Relaxed surfaces of NdCsTi2O6 (P4/mmm)

Miller indices refer to the conventional cell with roughly a = 3.8 Å, c = 10.9 Å. A slab's termination, or an adsorbate's site, needn't be the most stable one. Unless it was free, the lattice is the bulk crystal's, which may come from another functional.

A (001) slab (2 Cs, 2 Nd, 12 O and 4 Ti atoms), relaxed in PBEsol:
20
Lattice="5.3698 0 0 0 5.3698 0 0 0 27.2539" pbc="T T F"
Cs 2.685 0 8.695
O 0 0 9.811
O 2.685 2.685 9.811
Ti 0 0 11.48
Ti 2.685 2.685 11.48
O 1.347 1.338 12.135
O 4.023 1.338 12.135
O 1.347 4.032 12.135
O 4.023 4.032 12.135
Nd 2.685 0 13.638
Nd 0 2.685 13.615
O 1.338 1.347 15.119
O 4.032 1.347 15.119
O 1.338 4.023 15.119
O 4.032 4.023 15.119
Ti 0 0 15.774
Ti 2.685 2.685 15.774
O 0 0 17.442
O 2.685 2.685 17.442
Cs 0 2.685 18.558

A (102) slab (4 Cs, 4 Nd, 24 O and 8 Ti atoms), relaxed in PBEsol:
40
Lattice="3.797 0 0 0 13.2631 0 0 0 27.4272" pbc="T T F"
O 1.898 10.141 8.141
O 0 3.622 8.448
O 0 6.702 8.403
Ti 0 10.544 8.717
Cs 1.898 1.487 9.046
Nd 1.898 7.793 9.016
Ti 0 5.018 9.372
O 0 12.044 9.454
O 1.898 5.501 9.792
O 0 9.191 9.97
O 0 4.433 11.356
O 1.898 7.975 11.394
O 0 1.452 11.477
Ti 0 8.498 11.873
Nd 1.898 5.644 12.15
Cs 1.898 12.265 12.062
Ti 0 2.807 12.469
O 1.898 3.323 12.863
O 0 9.842 12.864
O 0 6.903 13.013
O 0 2.231 14.414
O 1.898 5.811 14.564
O 0 12.556 14.563
Ti 0 6.327 14.958
Nd 1.898 3.49 15.277
Cs 1.898 10.132 15.366
Ti 0 0.636 15.554
O 0 7.682 15.95
O 1.898 1.159 16.033
O 0 4.701 16.072
O 0 13.206 17.457
O 1.898 3.633 17.635
O 0 10.353 17.973
Ti 0 4.116 18.055
Nd 1.898 1.341 18.411
Cs 1.898 7.647 18.381
Ti 0 11.854 18.71
O 0 2.432 19.025
O 0 5.512 18.979
O 1.898 12.257 19.286

A (100) slab (3 Cs, 3 Nd, 18 O and 6 Ti atoms), relaxed in PBEsol:
30
Lattice="3.797 0 0 0 10.8739 0 0 0 27.771" pbc="T T F"
O 1.898 9.379 8.086
O 0 7.07 8.373
Ti 0 8.728 8.356
Nd 1.898 0.023 10.073
Cs 1.898 5.51 10.079
O 0 9.308 10.115
O 0 1.328 10.166
O 0 3.806 11.808
Ti 0 2.123 11.91
O 1.898 9.419 11.94
O 1.898 1.487 12.004
Ti 0 8.725 12.044
O 0 7.051 12.056
Nd 1.898 0 13.885
O 0 1.493 13.899
Cs 1.898 5.437 13.885
O 0 9.381 13.872
Ti 0 2.149 15.727
O 0 3.823 15.715
O 1.898 1.455 15.831
O 1.898 9.387 15.767
Ti 0 8.751 15.861
O 0 7.068 15.963
O 0 9.546 17.605
O 0 1.566 17.656
Cs 1.898 5.363 17.692
Nd 1.898 10.851 17.698
Ti 0 2.146 19.415
O 0 3.804 19.398
O 1.898 1.495 19.684

A (101) slab (6 Cs, 6 Nd, 36 O and 12 Ti atoms), relaxed in PBEsol with the first 22 atoms held:
60
Lattice="7.594 0 0 0 11.5178 0 0 0 27.1342" pbc="T T F"
Cs 1.898 3.255 11.775
Cs 5.695 3.255 11.775
O 1.898 10.423 12.266
O 5.695 10.423 12.266
Ti 0 11.044 12.484
Ti 3.797 11.044 12.484
O 0 1.103 13.034
O 3.797 1.103 13.034
O 0 6.98 13.075
O 3.797 6.98 13.075
Nd 1.898 8.388 13.567
Nd 5.695 8.388 13.567
O 0 4.156 14.1
O 3.797 4.156 14.1
O 0 9.797 14.059
O 3.797 9.797 14.059
Ti 0 5.733 14.651
Ti 3.797 5.733 14.651
O 1.898 6.354 14.868
O 5.695 6.354 14.868
Cs 1.898 2.004 15.359
Cs 5.695 2.004 15.359
Cs 1.898 4.529 8.404
O 1.898 0.054 8.468
O 5.695 0.103 8.5
Ti 0.013 0.618 8.938
Ti 3.784 0.618 8.938
O 0.095 2.232 9.318
O 3.702 2.232 9.318
O 0.005 8.342 9.632
O 3.792 8.342 9.632
Nd 1.898 9.577 9.983
Nd 5.695 9.567 9.977
O 0.091 5.43 10.463
O 3.706 5.43 10.463
O 0.003 11.122 10.49
O 3.794 11.122 10.49
Ti 0.007 7.004 11.048
Ti 3.79 7.004 11.048
O 1.898 7.616 11.315
O 5.695 7.583 11.301
O 1.898 9.194 15.834
O 5.695 9.161 15.819
Ti 3.804 9.773 16.086
Ti 7.587 9.773 16.086
O 3.8 5.655 16.644
O 7.591 5.655 16.644
O 3.888 11.347 16.671
O 7.503 11.347 16.671
Nd 1.898 7.21 17.157
Nd 5.695 7.2 17.151
O 3.802 8.435 17.503
O 7.589 8.435 17.503
O 3.892 3.027 17.817
O 7.499 3.027 17.817
Ti 3.81 4.641 18.196
Ti 7.581 4.641 18.196
O 1.898 5.156 18.634
Cs 5.695 0.73 18.73
O 5.695 5.205 18.666

A (110) slab (4 Cs, 4 Nd, 24 O and 8 Ti atoms), relaxed in PBEsol:
40
Lattice="5.3698 0 0 0 10.8739 0 0 0 27.1195" pbc="T T F"
O 3.731 1.262 8.422
O 1.639 9.612 8.422
Cs 0 5.437 9.179
Nd 0 0 9.368
O 2.945 3.857 9.577
O 2.424 7.017 9.577
Ti 2.946 2.171 9.739
Ti 2.423 8.703 9.739
O 1.369 1.459 10.673
O 4.001 9.415 10.673
O 4.151 1.452 11.036
O 1.219 9.422 11.036
Cs 2.685 5.437 12.133
Nd 2.685 0 12.204
Ti 0.118 2.164 12.225
O 0.098 3.824 12.197
O 5.271 7.05 12.197
Ti 5.252 8.71 12.225
O 1.437 1.5 13.49
O 3.933 9.373 13.49
O 4.122 1.5 13.629
O 1.248 9.373 13.629
Nd 0 0 14.916
Ti 2.803 2.164 14.894
O 2.783 3.824 14.923
O 2.587 7.05 14.923
Ti 2.567 8.71 14.894
Cs 0 5.437 14.986
O 1.466 1.452 16.084
O 3.904 9.422 16.084
O 4.053 1.459 16.447
O 1.316 9.415 16.447
Ti 0.262 2.171 17.381
Ti 5.108 8.703 17.381
O 0.26 3.857 17.542
O 5.109 7.017 17.542
Nd 2.685 0 17.752
Cs 2.685 5.437 17.941
O 1.046 1.262 18.697
O 4.324 9.612 18.697
